Relaxed surfaces of Ti3Te2Na2 (I4/mmm)

Miller indices refer to the conventional cell with roughly a = 3.5 Å, c = 25.6 Å. A slab's termination, or an adsorbate's site, needn't be the most stable one. Unless it was free, the lattice is the bulk crystal's, which may come from another functional.

A (001) slab (4 Na, 4 Te and 6 Ti atoms), relaxed in r2SCAN+rVV10:
14
Lattice="5.0403 0 0 0 5.0398 0 0 0 24.8703" pbc="T T F"
Na 0 0 7.475
Na 2.52 2.52 7.475
Te 2.52 0 9.575
Te 0 2.52 9.575
Ti 0 0 10.934
Ti 2.52 2.52 10.934
Ti 2.52 0 12.435
Ti 0 2.52 12.435
Ti 0 0 13.936
Ti 2.52 2.52 13.936
Te 2.52 0 15.295
Te 0 2.52 15.295
Na 0 0 17.395
Na 2.52 2.52 17.395
